Relaxed structures from a DFT study of these cases:
- an O vacancy with added 2 H near the interface of amorphous Al2O3 on β-Ga2O3(-201)
- an O vacancy near the interface of amorphous Al2O3 on β-Ga2O3(-201)

They can include metastable forms and reference structures, such as a clean host or a free molecule. Learned potentials proposed many of the starting structures, and made any amorphous part.

A periodic cell (Al48Ga60H2O161, charge +2), relaxed in r2SCAN:
271
Lattice="10.5862 0 0 0.3246 10.5813 0 0 0 25.3893" pbc="T T T"
Al 0.463 9.939 0.028
Ga 5.975 8.684 0.126
Ga 3.681 6.665 0.208
Ga 9.883 2.264 0.343
Ga 7.833 0.145 0.421
Ga 1.69 4.244 0.429
O 3.376 4.865 0.828
O 5.446 6.951 0.8
O 0.984 2.687 1.098
O 0.394 5.522 1.081
O 7.599 9.086 1.057
O 4.765 9.954 1.111
O 9.593 0.476 1.188
O 3.881 1.916 1.236
O 6.21 4.02 1.154
O 8.387 6.141 1.168
O 6.654 1.431 1.273
O 2.617 7.692 1.292
O 10.486 8.499 1.322
O 1.852 10.436 1.32
O 8.828 3.385 1.429
Ga 6.464 5.889 2.014
Ga 4.343 3.765 2.071
Ga 2.082 1.608 2.224
Ga 1.04 7.188 2.232
Ga 8.692 8.031 2.189
Ga 3.217 9.282 2.156
Ga 5.077 0.794 2.403
Ga 7.274 2.901 2.468
Ga 9.389 4.952 2.469
Ga 10.844 10.119 2.629
O 4.947 5.308 3.134
O 2.775 3.211 3.176
O 7.128 7.363 3.175
O 3.327 0.396 3.303
O 5.508 2.531 3.328
O 9.895 6.722 3.268
O 7.669 4.645 3.354
O 2.064 6.048 3.443
O 4.284 8.209 3.437
O 1.496 8.84 3.409
O 0.633 1.082 3.499
O 9.264 9.453 3.479
O 6.445 10.276 3.54
O 8.312 1.785 3.628
O 10.513 3.95 3.597
Ga 3.787 6.505 3.925
Ga 5.991 8.545 4.007
Ga 10.009 2.274 4.13
Ga 1.662 4.365 4.051
Ga 7.794 0.112 4.152
Ga 3.211 0.542 5.144
Ga 9.757 6.898 5.123
Ga 5.376 2.671 5.164
Ga 7.556 4.795 5.184
Ga 1.397 8.968 5.233
O 4.895 1.001 5.77
O 7.055 3.122 5.776
O 9.247 5.237 5.764
O 0.837 7.312 5.774
O 3.066 9.471 5.787
O 4.227 3.855 5.944
O 1.483 4.506 5.93
O 6.416 5.994 5.938
O 3.665 6.631 5.855
O 5.873 8.746 5.911
O 7.685 0.292 6.015
O 2.064 1.73 5.956
O 9.862 2.404 5.998
O 8.618 8.075 5.967
O 10.806 10.175 5.986
Ga 2.663 3.277 6.937
Ga 4.845 5.421 6.895
Ga 1.906 6.247 6.934
Ga 7.055 7.516 6.943
Ga 4.115 8.378 6.928
Ga 0.521 1.144 6.953
Ga 8.116 2.05 6.966
Ga 10.286 4.158 6.976
Ga 9.251 9.597 6.968
Ga 6.269 10.508 6.982
O 9.334 0.776 7.997
O 0.9 2.909 7.986
O 3.104 5.037 7.966
O 0.36 5.663 8.023
O 5.291 7.16 7.962
O 2.558 7.777 7.973
O 7.475 9.275 8.016
O 4.746 9.914 8.023
O 6.584 1.508 8.088
O 8.719 3.568 8.053
O 1.532 0.083 8.244
O 3.671 2.215 8.204
O 5.873 4.392 8.2
O 8.084 6.474 8.235
O 10.269 8.564 8.268
Ga 5.336 2.723 8.688
Ga 3.236 0.518 8.76
Ga 7.568 4.812 8.76
Ga 9.795 6.865 8.782
Ga 1.413 8.955 8.761
H 7.626 2.203 9.674
Ga 9.378 0.746 9.816
Ga 0.777 3.068 9.827
Ga 2.963 5.186 9.814
Ga 5.169 7.292 9.81
Ga 7.372 9.37 9.862
O 0.36 1.37 10.438
O 2.472 3.506 10.39
O 4.651 5.633 10.406
O 6.858 7.702 10.432
O 8.05 2.002 10.533
O 9.044 9.797 10.507
O 3.171 0.661 10.637
O 5.285 2.826 10.588
O 10.202 4.233 10.648
O 4.03 8.471 10.63
O 1.278 9.099 10.636
O 7.458 4.851 10.659
O 1.827 6.362 10.656
O 9.667 6.979 10.666
O 5.968 0.003 10.759
Ga 1.397 0.267 11.643
Ga 6.311 1.636 11.647
Ga 3.474 2.449 11.639
Ga 5.659 4.587 11.646
Ga 8.688 3.747 11.729
Ga 0.286 5.77 11.677
Ga 7.888 6.644 11.689
Ga 2.483 7.873 11.664
Ga 10.136 8.688 11.677
Ga 4.656 9.98 11.661
O 1.985 1.812 12.643
O 4.136 3.964 12.631
O 10.722 10.265 12.624
O 4.747 1.192 12.726
O 6.965 3.183 12.694
O 6.332 6.053 12.688
O 8.551 8.168 12.67
O 2.895 9.612 12.678
O 9.678 2.503 12.767
O 1.293 4.66 12.839
O 9.104 5.411 12.768
O 0.7 7.523 12.797
H 7.677 0.291 12.926
O 3.479 6.837 12.938
O 5.729 8.911 12.851
Ga 9.255 0.834 13.394
Ga 0.788 2.988 13.38
Ga 2.962 5.144 13.458
Ga 5.17 7.263 13.479
Ga 7.408 9.288 13.478
Al 6.905 3.347 14.541
Al 2.783 9.725 14.46
Al 4.661 1.193 14.552
Al 9.139 5.509 14.608
Al 0.567 7.642 14.631
O 6.333 1.696 14.907
O 4.448 10.131 14.92
O 8.565 3.871 15.013
O 1.28 0.255 15.125
O 0.191 5.969 15.106
O 9.059 0.955 15.182
O 0.708 2.905 15.197
O 5.685 4.501 15.184
O 2.165 8.233 15.18
O 2.884 5.042 15.258
O 8.004 6.686 15.301
O 5.34 7.362 15.316
O 7.268 9.505 15.268
O 3.523 2.304 15.352
O 9.972 8.757 15.406
Al 6.436 6.051 15.917
Al 1.836 1.716 16.01
Al 4.057 3.89 16.108
Al 7.283 0.689 16.154
Al 9.637 2.76 16.221
Al 5.541 9.049 16.188
Al 10.487 10.351 16.204
Al 1.361 5.163 16.46
Al 8.457 8.289 16.467
O 5.61 0.162 17.019
O 7.935 2.309 16.983
Al 2.331 8.318 17.006
O 0.087 1.387 17.114
O 10.476 4.179 17.18
O 1.485 6.785 17.339
O 6.743 8.106 17.347
O 3.944 9.061 17.258
O 8.706 10.223 17.257
O 2.648 4.17 17.423
O 6.937 5.247 17.388
O 2.586 1.046 17.543
O 1.031 9.483 17.451
O 5.091 3.513 17.653
O 9.303 7.18 17.709
Al 4.077 0.157 17.924
Al 6.97 3.399 18.089
Al 1.058 0.453 18.305
Al 8.213 5.922 18.381
Al 3.809 4.108 18.728
Al 0.322 7.398 18.713
Al 7.789 0.498 18.876
Al 10.22 4.084 18.924
O 8.465 4.226 18.974
O 6.631 1.889 19.143
Al 6.616 8.247 19.136
O 10.695 5.727 19.559
O 2.1 7.896 19.597
O 4.374 0.432 19.663
O 4.172 5.556 19.654
O 7.477 6.783 19.73
O 4.913 8.329 19.713
O 7.54 9.603 19.734
O 0.477 2.846 19.843
O 9.155 0.67 19.903
O 10.297 8.57 19.928
O 1.173 0.157 19.964
O 3.489 2.92 19.991
Al 3.599 7.165 20.122
Al 5.221 2.053 20.276
Al 1.945 3.051 20.821
Al 4.411 9.704 20.802
Al 10.537 1.257 20.924
O 5.819 3.707 20.95
Al 1.232 9.089 20.856
Al 9.063 9.576 20.897
Al 5.031 5.286 21.335
Al 0.326 5.803 21.313
Al 7.985 6.478 21.411
O 1.665 4.642 21.665
O 9.242 5.221 21.841
O 4.082 6.844 21.804
O 2.912 9.406 21.767
O 8.647 8.014 21.937
O 10.604 10.22 21.934
O 5.406 1.46 21.97
O 1.571 1.808 21.957
O 0.912 7.311 21.995
O 6.403 6.225 22.083
O 5.54 9.303 22.09
O 9.5 2.196 22.242
O 8.146 10.533 22.328
Al 6.16 0.054 22.753
Al 5.61 3.122 22.755
O 4.289 4.386 22.752
Al 5.48 7.627 22.834
Al 8.894 3.722 22.903
Al 9.259 0.638 23.225
Al 2.652 4.748 23.166
O 7.192 3.694 23.484
Al 3.1 9.398 23.56
Al 1.739 1.71 23.682
Al 0.979 7.362 23.732
Al 8.624 8.283 23.686
O 6.916 7.953 24.002
O 3.053 0.519 24.102
O 2.063 3.397 24.153
O 2.187 6.116 24.219
O 9.867 7.035 24.243
O 4.262 8.141 24.195
O 1.523 8.942 24.269
O 0.237 1.023 24.368
O 5.269 2.411 24.404
O 9.752 4.134 24.422
O 9.408 9.723 24.418
O 6.198 10.491 24.51
O 8.259 1.672 24.685
Al 4.485 0.969 25.139
Al 6.816 2.879 25.135
Al 9.579 5.655 25.298

A periodic cell (Al48Ga60H2O161, charge +2), relaxed in r2SCAN:
271
Lattice="10.5862 0 0 0.3246 10.5813 0 0 0 25.3893" pbc="T T T"
Al 0.46 9.938 0.024
Ga 5.972 8.682 0.123
Ga 3.678 6.665 0.206
Ga 9.882 2.263 0.341
Ga 7.829 0.142 0.417
Ga 1.69 4.244 0.427
O 3.374 4.865 0.833
O 5.444 6.95 0.801
O 0.983 2.689 1.104
O 0.39 5.517 1.086
O 7.597 9.083 1.057
O 4.763 9.954 1.112
O 9.591 0.473 1.19
O 3.886 1.916 1.24
O 6.213 4.018 1.158
O 8.384 6.135 1.17
O 6.655 1.427 1.281
O 2.615 7.691 1.295
O 10.485 8.493 1.318
O 1.847 10.436 1.323
O 8.835 3.377 1.444
Ga 6.461 5.887 2.01
Ga 4.348 3.764 2.07
Ga 2.081 1.605 2.221
Ga 1.037 7.188 2.231
Ga 8.692 8.022 2.179
Ga 3.216 9.282 2.155
Ga 5.074 0.795 2.407
Ga 7.276 2.894 2.471
Ga 9.392 4.944 2.472
Ga 10.844 10.118 2.625
O 4.946 5.308 3.135
O 2.781 3.202 3.175
O 7.127 7.357 3.174
O 3.318 0.396 3.301
O 5.518 2.531 3.341
O 9.893 6.713 3.267
O 7.671 4.636 3.361
O 2.062 6.045 3.438
O 4.278 8.207 3.434
O 1.487 8.84 3.414
O 0.628 1.079 3.512
O 9.269 9.44 3.474
O 6.444 10.269 3.533
O 8.308 1.783 3.649
O 10.511 3.947 3.619
Ga 3.782 6.505 3.922
Ga 1.671 4.358 4.032
Ga 5.986 8.54 3.997
Ga 7.796 0.095 4.135
Ga 10.005 2.268 4.148
Ga 3.184 0.55 5.143
Ga 9.751 6.903 5.118
Ga 5.388 2.663 5.181
Ga 7.549 4.795 5.185
Ga 1.375 8.984 5.24
O 4.879 0.991 5.747
O 7.069 3.127 5.822
O 9.238 5.239 5.774
O 0.833 7.315 5.767
O 3.05 9.474 5.782
O 4.226 3.854 5.929
O 1.504 4.502 5.917
O 6.405 5.989 5.936
O 3.653 6.633 5.854
O 5.854 8.739 5.9
O 7.686 0.26 5.995
O 2.042 1.739 5.971
O 9.83 2.439 6.031
O 8.607 8.073 5.951
O 10.787 10.194 6.011
Ga 8.086 1.96 6.949
Ga 2.69 3.267 6.95
Ga 10.38 4.186 6.878
Ga 4.827 5.42 6.889
Ga 1.912 6.27 6.942
Ga 7.039 7.526 6.927
Ga 4.097 8.378 6.93
Ga 0.507 1.151 7.003
Ga 9.236 9.583 6.983
Ga 6.239 10.49 6.968
O 9.304 0.829 8.036
O 6.548 1.461 8.015
O 0.874 2.92 8.003
O 3.095 5.034 7.966
O 0.354 5.665 7.991
O 5.279 7.145 7.966
O 2.544 7.789 7.975
O 7.466 9.259 7.997
O 4.73 9.897 8.013
O 8.682 3.656 8.149
O 1.537 0.084 8.243
O 3.693 2.203 8.201
O 5.846 4.36 8.175
O 8.078 6.484 8.205
O 10.266 8.55 8.249
Ga 5.377 2.676 8.72
Ga 3.242 0.511 8.767
Ga 7.416 4.937 8.844
Ga 9.791 6.855 8.774
Ga 1.394 8.969 8.773
H 9.156 3.443 8.971
Ga 2.983 5.174 9.827
Ga 5.154 7.294 9.825
Ga 9.229 0.852 9.897
Ga 0.843 3.008 9.872
Ga 7.367 9.348 9.852
O 0.333 1.332 10.424
O 2.513 3.486 10.396
O 4.673 5.617 10.412
O 6.861 7.676 10.418
O 9.04 9.784 10.473
O 3.163 0.653 10.633
O 5.27 2.828 10.591
O 10.172 4.17 10.579
O 1.821 6.337 10.65
O 9.666 6.958 10.649
O 4.017 8.47 10.633
O 1.271 9.083 10.638
O 8.063 2.046 10.709
O 7.446 4.884 10.69
O 6.275 10.572 10.706
Ga 6.394 1.644 11.546
Ga 1.384 0.262 11.641
Ga 3.517 2.428 11.659
Ga 8.664 3.645 11.72
Ga 5.666 4.579 11.713
Ga 0.259 5.742 11.661
Ga 7.885 6.626 11.712
Ga 2.465 7.865 11.667
Ga 10.125 8.691 11.661
Ga 4.665 9.99 11.656
O 1.995 1.808 12.635
O 10.713 10.259 12.622
O 4.791 1.191 12.699
O 6.922 3.252 12.722
O 4.123 3.965 12.65
O 9.117 5.385 12.75
O 6.326 6.073 12.715
O 8.552 8.159 12.661
O 2.893 9.615 12.674
O 9.712 2.523 12.844
O 1.291 4.649 12.812
O 0.696 7.519 12.784
O 5.737 8.918 12.841
H 7.686 0.271 12.947
O 3.476 6.84 12.934
Ga 9.26 0.842 13.395
Ga 0.822 2.984 13.411
Ga 2.948 5.153 13.455
Ga 5.16 7.283 13.486
Ga 7.419 9.295 13.47
Al 4.68 1.198 14.526
Al 6.901 3.361 14.55
Al 2.788 9.735 14.454
Al 9.143 5.499 14.596
Al 0.567 7.641 14.618
O 6.344 1.703 14.917
O 4.457 10.14 14.913
O 8.562 3.872 15.036
O 1.289 0.265 15.126
O 0.194 5.966 15.096
O 9.067 0.955 15.188
O 0.741 2.927 15.227
O 5.678 4.511 15.197
O 2.166 8.238 15.168
O 3.54 2.303 15.343
O 2.879 5.043 15.254
O 8.01 6.682 15.294
O 5.337 7.37 15.32
O 7.274 9.5 15.266
O 9.979 8.756 15.402
Al 6.44 6.059 15.919
Al 1.858 1.719 16.016
Al 4.063 3.893 16.101
Al 7.295 0.686 16.151
Al 9.642 2.758 16.23
Al 5.549 9.053 16.184
Al 10.491 10.351 16.204
Al 1.36 5.154 16.454
Al 8.464 8.287 16.46
O 5.624 0.153 17.028
O 7.947 2.296 17.006
Al 2.336 8.314 16.991
O 0.093 1.384 17.12
O 10.473 4.183 17.189
O 1.491 6.782 17.335
O 6.748 8.096 17.343
O 3.948 9.061 17.252
O 8.713 10.214 17.256
O 2.652 4.165 17.418
O 6.941 5.246 17.388
O 1.04 9.478 17.448
O 2.597 1.046 17.547
O 5.095 3.51 17.656
O 9.308 7.179 17.706
Al 4.087 0.153 17.923
Al 6.971 3.398 18.092
Al 1.068 0.447 18.301
Al 8.216 5.923 18.377
Al 3.81 4.104 18.724
Al 0.327 7.398 18.707
Al 7.789 0.502 18.867
Al 10.217 4.085 18.929
O 8.462 4.229 18.983
Al 6.62 8.247 19.129
O 6.63 1.891 19.151
O 10.697 5.729 19.561
O 2.1 7.893 19.603
O 4.374 0.43 19.666
O 4.172 5.551 19.656
O 7.48 6.784 19.727
O 4.916 8.326 19.712
O 7.54 9.605 19.73
O 0.472 2.848 19.85
O 9.15 0.669 19.906
O 10.299 8.569 19.926
O 1.171 0.157 19.962
O 3.489 2.92 19.993
Al 3.601 7.161 20.119
Al 5.219 2.051 20.278
Al 1.945 3.05 20.821
Al 4.411 9.7 20.8
Al 10.535 1.257 20.918
Al 1.232 9.088 20.853
Al 9.062 9.577 20.889
O 5.817 3.705 20.957
Al 5.03 5.284 21.335
Al 0.327 5.803 21.312
Al 7.986 6.476 21.406
O 1.665 4.641 21.668
O 9.243 5.221 21.846
O 4.082 6.844 21.804
O 2.911 9.407 21.768
O 8.647 8.013 21.933
O 10.604 10.22 21.934
O 5.403 1.459 21.974
O 1.572 1.808 21.958
O 0.911 7.31 21.999
O 6.404 6.225 22.081
O 5.537 9.302 22.094
O 9.499 2.196 22.245
O 8.145 10.528 22.331
Al 6.158 0.052 22.752
Al 5.608 3.122 22.755
O 4.29 4.389 22.759
Al 5.48 7.625 22.83
Al 8.893 3.722 22.902
Al 9.26 0.635 23.22
Al 2.651 4.748 23.166
O 7.192 3.694 23.487
Al 3.1 9.396 23.558
Al 1.739 1.708 23.68
Al 0.977 7.361 23.733
Al 8.622 8.284 23.68
O 6.915 7.952 24.002
O 3.053 0.517 24.106
O 2.063 3.395 24.154
O 2.183 6.113 24.225
O 9.865 7.034 24.246
O 4.261 8.139 24.197
O 1.524 8.941 24.271
O 0.237 1.022 24.37
O 5.268 2.41 24.408
O 9.748 4.128 24.429
O 9.407 9.722 24.419
O 6.201 10.49 24.513
O 8.256 1.673 24.691
Al 4.485 0.967 25.14
Al 6.816 2.878 25.133
Al 9.578 5.653 25.298

A periodic cell (Al48Ga60H2O161, charge +2), relaxed in r2SCAN:
271
Lattice="10.5862 0 0 0.3246 10.5813 0 0 0 25.3893" pbc="T T T"
Al 0.46 9.929 0.032
Ga 5.972 8.679 0.127
Ga 3.68 6.657 0.209
Ga 9.883 2.252 0.35
Ga 7.834 0.138 0.427
Ga 1.692 4.232 0.441
O 3.38 4.855 0.822
O 5.447 6.943 0.792
O 7.603 9.074 1.048
O 0.987 2.672 1.099
O 0.396 5.51 1.081
O 4.764 9.948 1.107
O 9.594 0.466 1.188
O 3.884 1.908 1.238
O 6.217 4.011 1.152
O 8.39 6.132 1.17
O 6.656 1.426 1.269
O 2.616 7.685 1.288
O 10.489 8.487 1.319
O 1.851 10.427 1.321
O 8.836 3.378 1.431
Ga 6.47 5.882 2.008
Ga 4.349 3.759 2.074
Ga 2.086 1.6 2.231
Ga 1.045 7.179 2.236
Ga 8.698 8.021 2.187
Ga 3.22 9.272 2.158
Ga 5.08 0.789 2.406
Ga 7.282 2.895 2.47
Ga 9.399 4.941 2.474
Ga 10.851 10.111 2.633
O 4.956 5.301 3.126
O 2.78 3.205 3.173
O 7.134 7.354 3.165
O 3.332 0.387 3.301
O 5.519 2.523 3.33
O 9.905 6.708 3.269
O 7.682 4.633 3.359
O 2.077 6.036 3.44
O 4.293 8.197 3.427
O 1.501 8.828 3.407
O 0.639 1.074 3.503
O 9.27 9.443 3.471
O 6.457 10.265 3.528
O 8.325 1.775 3.625
O 10.526 3.939 3.602
Ga 3.799 6.494 3.929
Ga 6 8.536 3.999
Ga 7.803 0.103 4.149
Ga 10.017 2.266 4.144
Ga 1.674 4.356 4.061
Ga 3.224 0.528 5.145
Ga 9.779 6.874 5.129
Ga 5.4 2.655 5.173
Ga 7.581 4.772 5.193
Ga 1.412 8.952 5.235
O 4.914 0.98 5.754
O 7.082 3.1 5.781
O 9.271 5.214 5.776
O 0.861 7.292 5.771
O 3.085 9.451 5.774
O 4.251 3.844 5.942
O 1.509 4.495 5.938
O 6.441 5.97 5.944
O 3.693 6.613 5.852
O 5.894 8.724 5.897
O 7.71 0.272 6.008
O 2.087 1.721 5.965
O 9.88 2.396 6.013
O 8.641 8.054 5.96
O 10.824 10.164 5.983
Ga 2.697 3.266 6.948
Ga 4.875 5.398 6.907
Ga 1.93 6.229 6.937
Ga 7.079 7.498 6.938
Ga 4.14 8.355 6.914
Ga 0.539 1.132 6.96
Ga 8.132 2.029 6.988
Ga 10.307 4.142 6.997
Ga 9.268 9.582 6.964
Ga 6.291 10.491 6.972
O 9.359 0.762 8.005
O 0.934 2.909 7.995
O 3.137 5.032 7.971
O 0.381 5.649 8.038
O 5.321 7.139 7.959
O 2.583 7.761 7.957
O 7.498 9.248 7.999
O 4.766 9.89 7.997
O 6.598 1.469 8.062
O 8.736 3.543 8.094
O 1.564 0.067 8.225
O 3.719 2.208 8.209
O 5.902 4.362 8.219
O 8.108 6.458 8.237
O 10.293 8.547 8.253
Ga 3.271 0.506 8.728
Ga 5.392 2.682 8.732
Ga 1.438 8.94 8.739
Ga 7.588 4.808 8.792
Ga 9.814 6.859 8.787
Ga 9.413 0.744 9.833
H 7.833 2.423 9.774
Ga 0.838 3.079 9.838
Ga 3.021 5.194 9.822
Ga 5.221 7.276 9.807
Ga 7.394 9.367 9.844
O 0.414 1.373 10.399
O 2.538 3.514 10.394
O 4.71 5.622 10.423
O 6.903 7.697 10.438
O 9.067 9.788 10.488
O 3.209 0.659 10.603
O 8.159 2.027 10.6
O 5.378 2.79 10.63
O 1.871 6.377 10.643
O 4.074 8.465 10.599
O 1.312 9.089 10.604
O 5.967 0.018 10.668
O 10.276 4.213 10.721
O 7.526 4.829 10.69
O 9.693 6.98 10.675
Ga 1.475 0.279 11.55
Ga 3.571 2.459 11.629
Ga 2.525 7.891 11.632
Ga 4.706 9.981 11.612
Ga 6.429 1.552 11.716
Ga 5.751 4.566 11.654
Ga 0.329 5.805 11.677
Ga 7.934 6.659 11.717
Ga 10.141 8.706 11.681
Ga 8.777 3.689 11.823
O 10.804 10.274 12.541
O 2.045 1.858 12.605
O 4.21 3.985 12.645
O 2.936 9.625 12.627
O 4.765 1.195 12.709
O 7.037 3.181 12.73
O 6.384 6.062 12.703
O 8.569 8.21 12.701
H 7.463 0.386 12.846
O 9.153 5.408 12.792
O 0.707 7.55 12.806
O 5.77 8.967 12.842
O 9.855 2.491 12.887
O 1.406 4.786 12.851
O 3.539 6.908 12.941
Ga 0.942 3.13 13.355
Ga 5.25 7.321 13.448
Ga 7.459 9.469 13.42
Ga 3.087 5.213 13.468
Ga 10.116 0.877 13.803
Al 2.768 9.756 14.386
Al 4.636 1.207 14.519
Al 6.925 3.318 14.559
Al 9.15 5.497 14.613
Al 0.534 7.672 14.634
O 1.235 0.407 14.875
O 6.293 1.695 14.929
O 4.401 10.159 14.926
O 8.573 3.874 15.037
O 0.187 5.991 15.119
O 9.05 0.921 15.242
O 0.721 2.956 15.191
O 5.686 4.478 15.184
O 2.11 8.326 15.178
O 3.506 2.327 15.326
O 2.913 5.078 15.266
O 7.986 6.651 15.307
O 5.339 7.361 15.302
O 7.263 9.495 15.264
O 9.929 8.757 15.474
Al 6.402 6.022 15.902
Al 1.829 1.755 15.978
Al 4.054 3.893 16.101
Al 7.218 0.684 16.162
Al 9.604 2.791 16.245
Al 5.529 9.043 16.169
Al 8.386 8.175 16.398
Al 10.245 10.316 16.447
Al 1.352 5.175 16.452
O 5.588 0.146 17.024
O 7.892 2.334 16.968
Al 2.3 8.344 16.999
O 0.073 1.396 17.11
O 10.457 4.19 17.189
O 1.463 6.807 17.33
O 6.725 8.097 17.345
O 3.923 9.053 17.252
O 8.632 10.277 17.334
O 2.615 4.162 17.412
O 6.896 5.25 17.397
O 1.009 9.531 17.445
O 2.577 1.032 17.479
O 5.059 3.515 17.652
O 9.272 7.158 17.705
Al 4.06 0.14 17.913
Al 6.933 3.407 18.086
Al 1.073 0.495 18.301
Al 8.176 5.916 18.388
Al 3.773 4.112 18.721
Al 0.296 7.379 18.72
Al 7.73 0.512 18.934
Al 10.197 4.088 18.932
O 8.439 4.223 18.974
O 6.589 1.901 19.146
Al 6.598 8.247 19.134
O 4.139 5.556 19.65
O 10.683 5.723 19.567
O 2.076 7.901 19.59
O 4.336 0.435 19.652
O 7.456 6.784 19.737
O 4.892 8.333 19.704
O 0.457 2.844 19.84
O 7.501 9.603 19.764
O 9.124 0.675 19.919
O 10.275 8.573 19.915
O 1.154 0.167 19.953
O 3.455 2.92 19.982
Al 3.577 7.169 20.117
Al 5.178 2.062 20.278
Al 1.92 3.053 20.828
Al 4.396 9.705 20.799
Al 10.516 1.255 20.928
O 5.787 3.708 20.946
Al 1.214 9.091 20.85
Al 9.045 9.57 20.909
Al 5.005 5.288 21.336
Al 0.307 5.801 21.324
Al 7.966 6.475 21.418
O 1.644 4.639 21.673
O 9.223 5.216 21.84
O 4.066 6.848 21.796
O 2.895 9.408 21.76
O 8.639 8.008 21.941
O 10.592 10.214 21.928
O 5.386 1.457 21.963
O 1.556 1.805 21.958
O 0.896 7.313 21.992
O 6.383 6.221 22.085
O 5.524 9.302 22.087
O 9.488 2.192 22.244
O 8.134 10.532 22.333
Al 6.145 0.052 22.752
Al 5.594 3.12 22.756
O 4.271 4.386 22.753
Al 5.466 7.627 22.834
Al 8.881 3.716 22.907
Al 9.248 0.635 23.233
Al 2.635 4.743 23.174
O 7.179 3.684 23.48
Al 3.091 9.393 23.556
Al 1.73 1.704 23.684
Al 0.971 7.359 23.732
Al 8.616 8.275 23.693
O 6.906 7.951 23.997
O 3.046 0.513 24.099
O 2.053 3.39 24.156
O 2.178 6.115 24.217
O 9.861 7.026 24.243
O 4.251 8.136 24.19
O 1.516 8.939 24.265
O 0.23 1.015 24.367
O 5.26 2.402 24.402
O 9.744 4.13 24.418
O 9.405 9.716 24.416
O 6.188 10.485 24.506
O 8.256 1.665 24.685
Al 4.477 0.958 25.142
Al 6.808 2.866 25.136
Al 9.58 5.645 25.301
